Relaxed surfaces of LaIrO4 (P21/c)

Miller indices refer to the conventional cell with roughly a = 7.7 Å, b = 5.6 Å, c = 7.6 Å, beta = 101.0°. A slab's termination, or an adsorbate's site, needn't be the most stable one. Unless it was free, the lattice is the bulk crystal's, which may come from another functional.

A (210) slab (32 Ir, 32 La and 128 O atoms), relaxed in r2SCAN with the first 80 atoms held:
192
Lattice="7.652 0 0 -3.1397 26.8849 0 0 0 27.8887" pbc="T T F"
O 3.625 6.539 11.844
O 2.055 19.981 11.844
O 5.266 4.311 11.922
O 6.004 8.1 11.86
O 3.697 17.754 11.922
O 4.434 21.542 11.86
Ir 5.552 6.2 12.085
La 3.916 12.934 12.066
Ir 3.982 19.642 12.085
La 2.346 26.376 12.066
Ir 1.726 6.012 12.21
La 0.09 12.71 12.215
Ir 0.156 19.454 12.21
La -1.48 26.153 12.215
O -0.201 5.657 12.429
O 0.004 10.244 12.362
O -1.771 19.1 12.429
O -1.566 23.687 12.362
La -0.287 3.191 12.577
Ir 5.729 9.889 12.581
La -1.857 16.633 12.577
Ir 4.159 23.332 12.581
La 3.539 2.967 12.725
Ir 1.903 9.702 12.706
La 1.969 16.41 12.725
Ir 0.333 23.144 12.706
O 1.451 7.801 12.931
O 3.83 9.362 12.948
O 2.189 11.59 12.87
O -0.119 21.244 12.931
O 2.26 22.805 12.948
O 0.619 25.032 12.87
O 5.667 1.588 13.202
O 4.097 15.03 13.202
O 5.614 11.735 13.301
O 4.044 25.178 13.301
O 1.44 1.929 13.504
O -0.129 15.371 13.504
O 2.178 5.067 13.874
O 0.608 18.509 13.874
O 5.277 6.17 14.015
O 3.707 19.612 14.015
O 6.015 9.308 14.385
O 4.445 22.75 14.385
O 0.271 12.944 14.588
O -1.299 26.386 14.588
O 1.788 9.649 14.687
O 0.218 23.091 14.687
O 3.625 1.874 14.941
O 2.055 15.317 14.941
O 6.004 3.435 14.957
O 3.697 13.089 15.019
O 4.434 16.878 14.957
O 2.127 26.532 15.019
Ir 5.552 1.535 15.183
La 3.916 8.269 15.164
Ir 3.982 14.977 15.183
La 2.346 21.712 15.164
Ir 1.726 1.347 15.307
La 0.09 8.046 15.312
Ir 0.156 14.789 15.307
La -1.48 21.488 15.312
O 7.451 0.992 15.526
O 0.004 5.579 15.46
O 5.881 14.435 15.526
O -1.566 19.022 15.46
Ir 5.729 5.225 15.679
La 5.795 11.969 15.674
Ir 4.159 18.667 15.679
La 4.225 25.411 15.674
Ir 1.903 5.037 15.803
La 1.969 11.745 15.822
Ir 0.333 18.479 15.803
La 0.399 25.188 15.822
O 1.451 3.137 16.029
O 3.83 4.697 16.045
O 2.189 6.925 15.967
O -0.119 16.579 16.029
O 2.26 18.14 16.045
O 0.619 20.368 15.967
O 6.725 1.861 7.861
O 5.155 15.304 7.861
O -0.174 5.428 8.225
O -1.744 18.871 8.225
O 1.808 8.808 8.433
O 0.238 22.25 8.433
O 3.496 5.451 8.564
O 1.926 18.894 8.564
O 5.34 8.952 8.772
O 3.555 10.996 8.768
O 3.77 22.394 8.772
O 1.985 24.438 8.768
La 5.54 4.244 8.903
O 5.805 12.636 8.935
La 3.97 17.687 8.903
O 4.235 26.078 8.936
O -0.182 10.392 9.043
O -1.751 23.834 9.043
O 1.511 1.383 9.064
La 1.626 4.193 9.083
La -0.232 7.611 9.088
Ir 5.523 10.799 9.078
O -0.059 14.825 9.064
La 0.057 17.635 9.083
La -1.802 21.053 9.088
Ir 3.954 24.241 9.078
Ir 1.759 10.574 9.226
Ir 0.189 24.016 9.226
O 3.703 2.699 9.281
O 2.134 16.142 9.281
Ir 7.223 1.055 9.41
Ir 5.653 14.497 9.41
Ir 3.342 0.905 9.619
La 3.543 7.522 9.591
Ir 1.772 14.348 9.619
La 1.973 20.965 9.591
O 1.408 12.433 9.808
O -0.162 25.875 9.809
O 5.314 0.604 9.915
O 3.744 14.046 9.915
O 5.699 6.269 10.135
O 4.129 19.711 10.135
O 7.151 2.884 10.164
O 5.581 16.326 10.164
O 1.406 6.584 10.38
O -0.164 20.027 10.38
O 2.271 9.569 10.805
O 0.701 23.011 10.805
O 5.104 10.792 10.979
O 3.534 24.234 10.979
O -0.045 0.534 11.274
O -1.615 13.977 11.274
O 1.86 4.154 11.459
O 0.29 17.596 11.459
O 3.363 0.899 11.552
O 1.794 14.341 11.552
O 4.092 10.338 16.337
O 2.522 23.78 16.337
O 5.595 7.083 16.43
O 4.025 20.525 16.43
O -0.152 10.702 16.615
O -1.722 24.145 16.615
O 2.351 0.445 16.909
O 0.781 13.887 16.909
O 5.184 1.667 17.083
O 3.614 15.11 17.083
O 6.049 4.652 17.509
O 4.479 18.095 17.509
O 0.304 8.353 17.725
O -1.266 21.795 17.725
O 1.756 4.968 17.754
O 0.186 18.41 17.754
O 2.141 10.632 17.974
O 0.571 24.075 17.974
O 4.477 12.246 18.08
O 2.907 25.689 18.08
La 3.912 3.714 18.297
Ir 4.113 10.331 18.27
La 2.343 17.157 18.297
Ir 2.543 23.774 18.27
Ir 0.232 10.182 18.479
Ir -1.338 23.625 18.479
O 3.751 8.537 18.608
O 2.182 21.98 18.608
Ir 5.696 0.663 18.663
Ir 4.126 14.105 18.663
Ir 1.932 0.438 18.811
O -0.016 0.845 18.846
La 0.035 3.626 18.801
La 5.829 7.044 18.806
O 5.944 9.854 18.825
Ir 0.362 13.88 18.811
O -1.585 14.287 18.846
La -1.535 17.068 18.801
La 4.259 20.486 18.806
O 4.374 23.296 18.825
La 1.915 6.992 18.986
O 0.08 12.043 18.953
La 0.345 20.435 18.986
O -1.49 25.486 18.953
O 3.9 0.241 19.121
O 2.115 2.285 19.117
O 2.33 13.683 19.12
O 0.545 15.727 19.116
O 3.959 5.785 19.324
O 2.389 19.228 19.324
O 5.647 2.429 19.456
O 4.077 15.871 19.456
O -0.023 5.808 19.664
O -1.593 19.251 19.664
O 0.73 9.375 20.028
O -0.84 22.818 20.028

A (11-2) slab (32 Ir, 32 La and 128 O atoms), relaxed in r2SCAN:
192
Lattice="13.5633 0 0 2.5457 15.3312 0 0 0 28.411" pbc="T T F"
O 4.875 2.663 8.05
O 12.93 10.328 8.05
O 2.116 3.272 8.174
O 10.17 10.937 8.174
O 11.565 1.462 8.801
O 12.439 3.945 8.779
O 6.056 9.127 8.801
O 6.93 11.611 8.78
O 7.094 5.671 8.906
O 15.149 13.336 8.906
O 2.916 6.593 9.13
O 9.441 7.355 9.057
O 10.971 14.259 9.129
O 3.932 15.02 9.057
La 0.398 1.813 9.2
Ir 3.613 3.25 9.217
O 9.895 4.886 9.186
La 8.453 9.478 9.2
Ir 11.668 10.916 9.217
O 4.387 12.552 9.186
La 6.898 2.003 9.425
Ir 10.88 3.167 9.362
La 14.953 9.669 9.425
Ir 5.372 10.833 9.362
O 9.222 2.235 9.794
La 5.226 7.089 9.818
O 3.714 9.901 9.794
La 13.281 14.755 9.818
La 11.635 6.786 10.021
O 14.04 7.641 10.027
La 6.126 14.452 10.02
O 8.531 15.307 10.027
Ir 8.493 5.975 10.057
Ir 2.984 13.64 10.057
O 2.996 1.722 10.16
O 11.051 9.388 10.16
O 5.358 3.566 10.314
Ir 1.652 5.984 10.322
O 13.413 11.232 10.315
Ir 9.707 13.649 10.322
O 2.663 4.34 10.615
O 10.717 12.005 10.615
O 7.401 7.46 10.738
O 15.456 15.125 10.738
O 13.507 5.394 11.111
O 7.998 13.06 11.111
O 11.116 3.921 11.15
O 5.608 11.587 11.15
O 13.718 2.555 11.346
O 7.795 4.641 11.34
O 8.209 10.22 11.346
O 2.286 12.307 11.34
O 9.86 6.367 11.521
O 4.351 14.033 11.521
O 7.035 2.179 11.821
O 15.089 9.844 11.821
O 10.356 0.475 11.936
O 2.405 6.804 11.877
O 4.847 8.14 11.936
O 10.46 14.47 11.877
O 5.153 5.643 11.992
O 13.207 13.309 11.992
Ir 6.112 3.957 12.072
Ir 14.166 11.623 12.072
O 3.8 0.085 12.27
Ir 12.743 3.982 12.259
O 11.854 7.751 12.27
Ir 7.234 11.647 12.259
La 2.5 2.618 12.422
La 9.347 2.598 12.359
La 3.838 10.264 12.359
La 10.555 10.284 12.422
La 6.016 0.318 12.938
La 14.07 7.983 12.938
La 12.683 0.323 13.022
O 4.734 2.958 12.956
La 7.174 7.988 13.022
O 12.788 10.624 12.956
Ir 3.964 6.789 13.115
Ir 12.019 14.454 13.115
O 11.843 2.57 13.319
Ir 10.522 6.774 13.327
O 6.334 10.236 13.319
Ir 5.014 14.44 13.327
O 1.42 0.795 13.445
O 0.805 4.143 13.362
O 11.671 5.198 13.437
O 9.474 8.46 13.445
O 8.859 11.808 13.363
O 6.162 12.863 13.437
O 8.391 0.594 13.842
O 2.883 8.259 13.842
O 6.69 4.379 13.965
O 14.745 12.045 13.965
O 3.172 5.461 14.234
O 8.894 6.043 14.177
O 11.226 13.127 14.234
O 3.385 13.708 14.177
O 5.375 7.125 14.446
O 13.43 14.79 14.446
O 9.183 3.245 14.569
O 3.674 10.91 14.569
O 2.591 3.044 14.966
O 13.958 6.306 14.974
O 11.261 7.361 15.049
O 10.646 10.709 14.966
O 8.449 13.972 14.974
O 5.752 15.027 15.048
O 5.731 1.268 15.092
Ir 1.543 4.73 15.084
O 13.786 8.934 15.092
Ir 9.598 12.395 15.084
Ir 8.101 4.715 15.296
Ir 2.592 12.381 15.296
La 4.892 3.515 15.389
La 12.946 11.181 15.389
O 12.841 0.88 15.455
La 11.558 3.521 15.473
O 7.332 8.546 15.455
La 6.05 11.186 15.473
La 1.511 1.22 15.989
La 9.565 8.886 15.989
La 8.227 1.24 16.052
O 13.775 3.753 16.141
La 2.719 8.906 16.052
O 8.266 11.418 16.141
Ir 12.886 7.522 16.152
Ir 7.377 15.188 16.152
Ir 5.954 7.547 16.339
Ir 14.008 15.213 16.339
O 6.913 5.861 16.419
O 14.967 13.526 16.419
O 7.219 3.363 16.475
O 9.66 4.7 16.534
O 15.273 11.029 16.475
O 4.152 12.365 16.534
O 10.54 1.66 16.59
O 5.031 9.325 16.59
O 2.205 5.137 16.89
O 10.26 12.802 16.89
O 3.856 1.284 17.065
O 4.27 6.863 17.071
O 11.911 8.949 17.065
O 12.325 14.528 17.071
O 12.122 6.11 17.3
O 14.513 7.583 17.261
O 6.613 13.775 17.3
O 9.004 15.248 17.261
O 4.664 4.044 17.673
O 12.719 11.71 17.673
O 9.403 7.164 17.796
O 3.894 14.83 17.796
O 12.216 0.272 18.096
Ir 10.413 5.52 18.089
O 6.707 7.938 18.097
Ir 4.904 13.186 18.089
O 1.015 2.116 18.251
O 9.069 9.782 18.251
O 11.589 3.863 18.384
La 13.994 4.718 18.39
Ir 3.573 5.529 18.354
O 6.08 11.528 18.384
La 8.485 12.383 18.391
Ir 11.627 13.195 18.354
O 8.352 1.603 18.617
La 6.839 4.415 18.593
O 2.843 9.269 18.617
La 14.894 12.08 18.593
Ir 6.694 0.671 19.049
La 10.676 1.835 18.986
Ir 14.749 8.337 19.049
La 5.167 9.501 18.986
Ir 0.398 0.588 19.194
La 3.613 2.026 19.211
O 2.17 6.618 19.225
Ir 8.452 8.254 19.194
La 11.667 9.691 19.211
O 10.225 14.283 19.225
O 9.149 4.91 19.281
O 3.641 12.576 19.282
O 2.625 4.149 19.354
O 10.679 11.815 19.354
O 4.971 5.833 19.505
O 13.026 13.499 19.505
O 6.009 2.377 19.61
O 13.19 7.559 19.632
O 14.064 10.042 19.61
O 7.681 15.224 19.631
O 1.895 0.567 20.237
O 9.95 8.232 20.237
O 12.699 1.175 20.361
O 7.191 8.841 20.361

A (011) slab (24 Ir, 24 La and 96 O atoms), relaxed in r2SCAN:
144
Lattice="9.4819 0 0 -2.5338 14.9867 0 0 0 30.424" pbc="T T F"
O 1.363 6.972 8.796
O 0.095 14.465 8.796
O 6.867 2.961 9.025
O 5.601 10.454 9.024
Ir 0.722 5.365 9.249
Ir -0.545 12.858 9.249
O 8.787 1 9.327
O 2.224 4.29 9.338
O 7.521 8.492 9.328
O 0.957 11.783 9.339
La 1.531 1.81 9.501
La 0.264 9.303 9.501
O -0.05 3.535 9.805
O -1.317 11.028 9.805
O -0.91 5.842 9.879
O -2.178 13.335 9.879
La 6.378 6.428 10.028
La 5.111 13.922 10.026
Ir 7.893 2.373 10.349
O 4.266 5.716 10.304
Ir 6.626 9.866 10.349
O 2.999 13.21 10.303
O 3.795 2.603 10.404
O 2.528 10.096 10.403
O 6.725 0.899 11.024
O 5.458 8.392 11.025
Ir 3.278 4.289 11.092
Ir 2.011 11.782 11.091
O 1.954 0.581 11.353
O 0.687 8.074 11.354
La 4.42 0.443 11.472
La 3.154 7.937 11.473
O 7.031 3.515 11.622
O 5.764 11.008 11.622
O 9.072 1.751 12.006
O 1.728 3.363 12.001
O 7.805 9.244 12.007
O 0.461 10.856 12.001
O 2.347 5.805 12.085
O 1.08 13.298 12.085
O 6.815 6.02 12.292
O 5.548 13.514 12.291
La -0.058 5.5 12.368
La -1.325 12.993 12.367
O 4.421 4.16 12.646
O 3.154 11.653 12.646
Ir 1.377 1.668 12.872
Ir 0.11 9.161 12.872
Ir 6.333 4.232 13.187
Ir 5.066 11.725 13.187
O 3.281 1.567 13.425
O 2.014 9.061 13.425
La 7.721 0.547 13.549
O -0.505 7.441 13.643
La 6.454 8.041 13.551
O -1.773 14.934 13.643
O 5.357 0.006 13.692
O 4.09 7.499 13.693
O 8.16 4.301 13.996
O 6.892 11.795 13.996
O 6.035 2.506 14.076
O 4.768 10 14.076
La 3.242 5.37 14.445
La 1.975 12.863 14.444
O 0.707 2.386 14.561
O 5.685 5.219 14.645
O -0.559 9.88 14.561
O 4.418 12.714 14.644
O 0.929 5.206 14.683
O -0.338 12.7 14.683
Ir 4.6 1.429 14.876
Ir 3.333 8.922 14.876
Ir -0.129 3.828 15.548
Ir -1.396 11.322 15.548
O 3.542 0.051 15.741
O 2.275 7.544 15.741
O 8.268 0.038 15.779
O 7.001 7.53 15.78
O 3.763 2.871 15.863
O 2.496 10.364 15.863
La -0.038 7.381 15.98
La -1.305 14.874 15.979
O 7.917 2.751 16.348
O 6.651 10.244 16.348
O 5.793 0.956 16.428
O 4.526 8.449 16.428
O -0.886 5.251 16.732
O -2.153 12.745 16.731
O 3.709 5.31 16.781
O 2.442 12.803 16.781
La 6.232 4.71 16.875
La 4.965 12.203 16.873
O 1.19 3.69 16.999
O -0.077 11.183 16.999
Ir 7.62 1.026 17.237
Ir 6.353 8.519 17.237
Ir 3.094 3.59 17.552
Ir 1.827 11.083 17.552
O 0.049 1.097 17.778
O -1.217 8.591 17.778
O 5.871 6.73 18.133
La 3.262 7.251 18.057
O 4.604 14.224 18.132
La 1.995 14.744 18.056
O 0.857 6.946 18.339
O -0.41 14.439 18.339
O 2.743 1.895 18.423
O 4.88 3.507 18.418
O 1.476 9.388 18.423
O 3.614 11 18.417
O 6.922 1.742 18.802
O 5.655 9.236 18.802
La 0.05 4.814 18.952
La -1.217 12.307 18.951
O 2.517 4.677 19.071
O 1.25 12.17 19.07
Ir 1.193 0.968 19.332
Ir -0.074 8.461 19.333
O 7.228 4.358 19.4
O 5.961 11.852 19.399
O 0.676 2.654 20.02
O -0.591 10.148 20.021
Ir 6.059 2.884 20.075
O -1.062 7.034 20.121
Ir 4.793 10.378 20.075
O -2.329 14.527 20.12
La 6.307 6.322 20.398
La 5.04 13.816 20.396
O 4.115 6.909 20.545
O 2.847 14.402 20.545
O 4.521 1.722 20.619
O 3.254 9.216 20.619
La 2.94 3.447 20.923
La 1.673 10.941 20.923
O 2.247 0.968 21.086
O 5.165 4.258 21.097
O 0.98 8.461 21.085
O 3.898 11.752 21.096
Ir 2.482 7.386 21.175
Ir 1.215 14.879 21.175
O 7.085 2.296 21.399
O 5.818 9.79 21.4
O 1.842 5.779 21.628
O 0.574 13.272 21.628

A (001) slab (16 Ir, 16 La and 64 O atoms, net moment 0.2 μB), relaxed in r2SCAN:
96
Lattice="5.5993 0 0 0 15.1994 0 0 0 29.9007" pbc="T T F"
O 1.145 3.48 7.948
O 1.015 11.025 7.932
La 4.527 2.516 8.275
La 4.4 9.878 8.301
O 2.885 14.836 8.444
O 3.126 7.501 8.496
O 5.595 7.829 8.585
O 5.329 0.33 8.721
O 3.409 4.696 9.079
O 3.307 12.198 9.131
Ir 4.461 6.435 9.235
Ir 4.286 13.968 9.229
Ir 1.642 3.929 9.689
O 0.478 5.519 9.701
Ir 1.503 11.496 9.654
O 0.355 13.109 9.663
O 2.807 2.318 9.848
O 2.676 9.91 9.881
O 0.115 2.728 10.194
O 5.589 10.271 10.179
La 1.491 0.341 10.341
La 1.593 7.861 10.394
O 3.51 6.347 10.953
O 3.413 13.937 10.983
O 1.937 4.152 11.629
O 1.811 11.762 11.619
La 4.12 3.033 11.945
La 4.032 10.776 11.889
O 5.536 0.423 12.086
O 0.023 7.925 12.111
O 2.926 0.974 12.421
O 3.018 8.583 12.433
Ir 4.094 6.951 12.738
Ir 4.046 14.575 12.728
O 5.162 5.324 12.868
O 5.127 12.966 12.875
O 2.368 6.223 13.433
Ir 1.304 4.601 13.479
Ir 1.259 12.203 13.474
O 2.335 13.814 13.469
O 0.103 10.596 13.622
O 0.17 2.975 13.664
O 2.792 3.498 13.987
O 2.736 11.073 13.967
La 1.298 0.968 14.203
La 1.288 8.612 14.162
O 4.764 7.426 14.54
O 4.75 15.06 14.524
O 0.835 4.916 15.361
O 0.849 12.481 15.376
La 4.311 3.73 15.738
La 4.302 11.373 15.698
O 2.863 1.268 15.934
O 2.808 8.844 15.914
O 5.43 9.367 16.237
O 5.497 1.745 16.278
Ir 4.341 0.138 16.427
Ir 4.295 7.741 16.422
O 3.264 13.727 16.432
O 3.231 6.118 16.468
O 0.437 7.017 17.033
O 0.473 14.575 17.026
Ir 1.505 5.39 17.163
Ir 1.553 12.966 17.173
O 2.582 3.759 17.467
O 2.673 11.367 17.48
O 5.577 4.417 17.79
O 0.063 11.919 17.814
La 1.567 1.566 18.011
La 1.48 9.309 17.956
O 3.788 0.579 18.281
O 3.663 8.19 18.271
O 2.089 5.995 18.948
O 2.186 13.604 18.918
La 4.006 4.481 19.507
La 4.108 12 19.56
O 0.01 2.07 19.722
O 5.484 9.613 19.706
O 2.923 2.431 20.02
O 2.792 10.024 20.053
Ir 4.096 0.845 20.247
O 5.121 6.823 20.2
Ir 3.957 8.412 20.211
O 5.244 14.432 20.238
Ir 1.138 5.907 20.666
Ir 1.314 13.573 20.671
O 2.292 0.144 20.77
O 2.191 7.646 20.821
O 0.27 12.012 21.179
O 0.004 4.513 21.316
O 2.473 4.841 21.404
O 2.714 12.705 21.457
La 1.199 2.464 21.6
La 1.073 9.826 21.625
O 4.584 1.316 21.969
O 4.455 8.861 21.952

A (11-1) slab (24 Ir, 24 La and 96 O atoms), relaxed in r2SCAN with the first 52 atoms held:
144
Lattice="9.4819 0 0 0.335 16.5156 0 0 0 27.9015" pbc="T T F"
O 1.803 5.985 11.944
O 4.485 6.932 11.889
O 6.711 14.242 11.944
O 9.394 15.19 11.889
Ir 6.397 7.182 12.438
Ir 1.824 15.44 12.438
O 6.802 3.328 12.816
O 2.228 11.586 12.816
La 7.867 0.564 12.947
O 2.025 3.349 12.86
O 9.061 4.645 12.859
La 3.293 8.822 12.947
O 6.934 11.607 12.86
O 4.487 12.903 12.859
La 4.484 3.366 13.066
La 9.392 11.624 13.066
O 0.844 0.582 13.154
O 5.549 0.603 13.197
O 8.198 7.544 13.154
O 5.752 8.839 13.154
O 0.976 8.861 13.197
O 3.625 15.801 13.154
Ir 1.38 5.006 13.575
Ir 6.289 13.264 13.575
O 3.292 5.256 14.124
O 5.974 6.204 14.07
O 8.2 13.514 14.124
O 1.401 14.462 14.07
Ir 9.352 8.244 14.636
Ir 4.778 16.502 14.636
O 3.678 1.816 14.698
O 0.736 6.499 14.681
O 8.586 10.074 14.698
O 5.645 14.757 14.681
O 8.244 1.92 14.913
La 7.73 4.255 14.906
O 3.671 10.178 14.913
La 3.156 12.513 14.906
La 1.314 1.641 15.177
O 0.8 3.976 15.169
La 6.223 9.899 15.177
O 5.708 12.234 15.169
O 5.367 4.08 15.384
Ir 4.601 5.91 15.446
O 3.734 7.655 15.401
O 0.793 12.338 15.384
Ir 9.509 14.168 15.446
O 8.643 15.913 15.401
O 5.752 0.64 15.958
O 7.978 7.95 16.013
O 1.179 8.898 15.958
O 3.405 16.208 16.013
O 7.856 5.423 8.037
O 3.282 13.681 8.037
O 5.654 2.391 8.08
O 1.081 10.648 8.08
O 3.028 3.026 8.746
O 9.179 7.528 8.74
O 7.937 11.283 8.746
O 4.605 15.785 8.74
O 0.572 1.176 8.837
Ir 9.476 5.712 8.794
O 5.48 9.434 8.837
Ir 4.903 13.969 8.795
La 6.462 7.317 8.868
La 1.889 15.575 8.868
La 7.837 1.367 9.103
O 4.287 6.803 9.098
La 3.264 9.625 9.103
O 9.196 15.061 9.098
Ir 4.694 3.086 9.411
O 1.781 5.827 9.369
Ir 9.602 11.344 9.412
O 6.69 14.085 9.369
O 9.263 4.283 10.008
O 4.689 12.541 10.008
O 6.662 3.28 10.1
O 2.088 11.538 10.1
Ir 3.216 6.259 10.553
O 2.405 8.142 10.635
Ir 8.125 14.516 10.553
O 7.313 16.4 10.635
La 1.573 2.345 10.694
O 4.034 4.507 10.748
La 6.482 10.603 10.694
O 8.942 12.765 10.748
O 2.142 0.018 10.868
O 7.05 8.275 10.868
O 4.218 2.008 10.964
O 9.127 10.266 10.964
La 9.537 7.821 11.215
La 4.964 16.079 11.215
O 8.705 2.102 11.281
O 7.092 5.759 11.274
O 4.131 10.36 11.281
O 2.519 14.017 11.274
Ir 7.911 3.958 11.389
Ir 3.338 12.216 11.389
Ir 7.64 0.856 16.462
Ir 3.066 9.114 16.462
O 3.452 5.285 16.893
O 5.752 6.601 16.895
O 8.36 13.543 16.893
O 1.178 14.859 16.895
O 0.048 0.961 17.081
La 4.474 2.65 17.111
O 8.135 5.118 17.1
O 4.957 9.219 17.081
La 9.382 10.908 17.111
O 3.561 13.375 17.1
O 7.022 2.419 17.383
O 2.045 2.745 17.383
La 1.141 4.957 17.413
O 2.449 10.677 17.383
O 6.953 11.003 17.383
La 6.049 13.215 17.413
Ir 7.539 6.948 17.674
Ir 2.966 15.205 17.674
O 2.782 8.041 18.06
O 7.691 16.299 18.06
O 2.441 0.446 18.413
O 7.35 8.704 18.413
Ir 0.899 1.656 18.629
O 9.289 6.834 18.631
Ir 5.808 9.914 18.629
O 4.715 15.092 18.631
O 5.055 3.987 18.895
La 4.425 6.246 18.929
O 0.481 12.245 18.895
La 9.333 14.503 18.929
O 0.173 3.331 19.147
Ir 1.247 7.93 19.106
O 5.082 11.589 19.147
Ir 6.155 16.188 19.106
La 7.317 3.869 19.16
La 2.744 12.127 19.16
O 6.848 6.12 19.29
O 2.275 14.377 19.29
O 2.032 6.149 19.364
O 6.941 14.407 19.364
O 0.047 0.559 19.79
O 4.956 8.817 19.79
O 5.56 1.066 20.067
O 0.987 9.324 20.067

A (11-2) slab (32 Ir, 32 La and 128 O atoms), relaxed in r2SCAN with the first 84 atoms held:
192
Lattice="13.5633 0 0 2.5457 15.3312 0 0 0 27.5985" pbc="T T F"
O 7.158 2.247 11.529
O 1.649 9.913 11.529
O 10.326 0.48 11.635
O 2.339 6.473 11.571
O 4.817 8.146 11.635
O 10.394 14.139 11.571
Ir 6.152 3.953 11.667
O 5.096 5.59 11.657
Ir 14.207 11.618 11.667
O 13.15 13.256 11.657
Ir 12.748 3.984 11.79
Ir 7.239 11.649 11.79
La 9.504 2.712 11.88
La 3.996 10.378 11.88
O 3.867 0.117 11.998
La 2.501 2.749 12.027
O 11.921 7.783 11.998
La 10.556 10.414 12.027
La 6.133 0.322 12.508
O 4.767 2.953 12.536
La 14.187 7.987 12.508
O 12.822 10.619 12.536
La 12.693 0.359 12.654
Ir 3.941 6.753 12.744
La 7.184 8.024 12.654
Ir 11.995 14.418 12.744
O 11.872 2.591 12.9
O 11.593 5.146 12.877
Ir 10.536 6.784 12.868
O 6.363 10.256 12.9
O 6.084 12.812 12.877
Ir 5.027 14.449 12.868
O 1.476 0.823 13.005
O 0.786 4.263 12.963
O 9.531 8.489 13.005
O 8.841 11.929 12.963
O 8.387 0.493 13.497
O 6.694 4.408 13.542
O 2.878 8.159 13.497
O 14.748 12.074 13.542
O 8.871 6.089 13.65
O 3.362 13.755 13.65
O 3.194 5.415 13.949
O 11.249 13.08 13.949
O 9.188 3.345 14.101
O 5.372 7.096 14.056
O 3.679 11.011 14.101
O 13.426 14.761 14.056
O 2.535 3.015 14.593
O 11.279 7.241 14.636
O 10.589 10.681 14.593
O 5.771 14.906 14.636
O 5.702 1.248 14.699
Ir 1.529 4.72 14.731
O 14.036 6.358 14.722
O 13.757 8.913 14.699
Ir 9.584 12.386 14.731
O 8.527 14.023 14.722
La 4.881 3.48 14.944
Ir 8.125 4.751 14.854
La 12.936 11.145 14.944
Ir 2.616 12.417 14.854
O 12.807 0.885 15.062
La 11.441 3.517 15.091
O 7.298 8.551 15.062
La 5.933 11.182 15.091
La 1.51 1.089 15.572
O 13.707 3.721 15.6
La 9.564 8.755 15.572
O 8.199 11.386 15.6
La 8.07 1.126 15.719
La 2.561 8.792 15.719
Ir 12.881 7.52 15.808
Ir 7.372 15.186 15.808
O 6.97 5.914 15.941
Ir 5.913 7.551 15.932
O 15.024 13.579 15.941
Ir 13.968 15.217 15.932
O 7.249 3.358 15.964
O 9.726 5.031 16.027
O 15.303 11.024 15.964
O 4.218 12.697 16.027
O 10.416 1.591 16.07
O 4.907 9.257 16.07
O 12.479 3.64 8.102
O 6.97 11.305 8.102
O 14.38 5.745 8.177
O 8.871 13.41 8.177
O 4.781 1.64 8.317
O 12.836 9.305 8.317
O 11.385 1.317 8.494
O 7.164 5.593 8.493
O 9.416 7.308 8.514
O 5.877 8.983 8.494
O 15.218 13.258 8.493
O 3.907 14.974 8.514
O 10.009 4.93 8.722
O 4.5 12.596 8.722
La 13.764 1.61 8.867
Ir 10.894 3.156 8.86
La 8.256 9.275 8.867
Ir 5.385 10.822 8.86
La 7.13 1.708 9.025
O 2.931 7.261 8.981
La 1.621 9.374 9.025
O 10.985 14.927 8.981
Ir 3.901 3.022 9.215
Ir 11.956 10.687 9.215
O 9.213 2.457 9.46
La 5.165 6.897 9.509
La 11.694 7.065 9.496
O 3.704 10.122 9.46
La 13.22 14.563 9.509
La 6.185 14.731 9.496
O 2.546 1.773 9.594
Ir 8.561 5.946 9.616
O 10.6 9.439 9.594
Ir 3.052 13.612 9.616
O 5.592 3.684 9.809
O 2.832 4.466 9.824
Ir 1.571 6.058 9.765
O 13.647 11.35 9.809
O 10.886 12.132 9.824
Ir 9.626 13.724 9.765
O 5.996 0.008 10.043
O 14.051 7.674 10.043
O 7.426 7.429 10.323
O 15.48 15.094 10.323
O 11.185 3.901 10.625
O 13.412 5.304 10.591
O 5.676 11.567 10.625
O 7.903 12.969 10.591
O 13.755 2.54 10.988
O 7.881 4.746 11.01
O 9.96 6.5 11.008
O 8.246 10.206 10.988
O 2.372 12.411 11.01
O 4.451 14.166 11.008
O 3.82 1.298 16.611
O 2.106 5.004 16.591
O 4.185 6.758 16.589
O 11.874 8.964 16.611
O 10.16 12.669 16.591
O 12.239 14.424 16.589
O 12.217 6.2 17.008
O 14.444 7.603 16.973
O 6.708 13.866 17.008
O 8.935 15.268 16.973
O 4.64 4.075 17.276
O 12.694 11.741 17.276
O 11.578 3.83 17.555
O 6.069 11.496 17.555
O 11.982 0.154 17.789
Ir 10.494 5.446 17.834
O 9.234 7.038 17.774
O 6.473 7.819 17.789
Ir 4.985 13.111 17.834
O 3.725 14.703 17.774
O 1.465 2.065 18.005
Ir 3.504 5.558 17.982
O 9.52 9.731 18.005
Ir 11.559 13.223 17.982
O 8.361 1.382 18.139
La 13.935 4.439 18.102
La 6.9 4.607 18.09
O 2.852 9.047 18.139
La 8.427 12.104 18.102
La 14.955 12.272 18.09
Ir 13.673 0.817 18.384
Ir 8.164 8.482 18.384
La 10.445 2.13 18.574
O 9.135 4.243 18.617
La 4.936 9.796 18.574
O 3.626 11.908 18.617
Ir 6.68 0.682 18.738
La 3.81 2.228 18.732
Ir 14.735 8.348 18.738
La 11.864 9.894 18.732
O 2.057 6.574 18.877
O 10.111 14.239 18.877
O 6.189 2.521 19.105
O 2.65 4.196 19.084
O 4.902 5.911 19.105
O 14.243 10.187 19.105
O 10.704 11.861 19.084
O 12.956 13.577 19.105
O 12.793 2.199 19.282
O 7.284 9.864 19.282
O 11.249 5.759 19.422
O 5.74 13.425 19.422
O 5.095 0.199 19.497
O 13.15 7.864 19.497
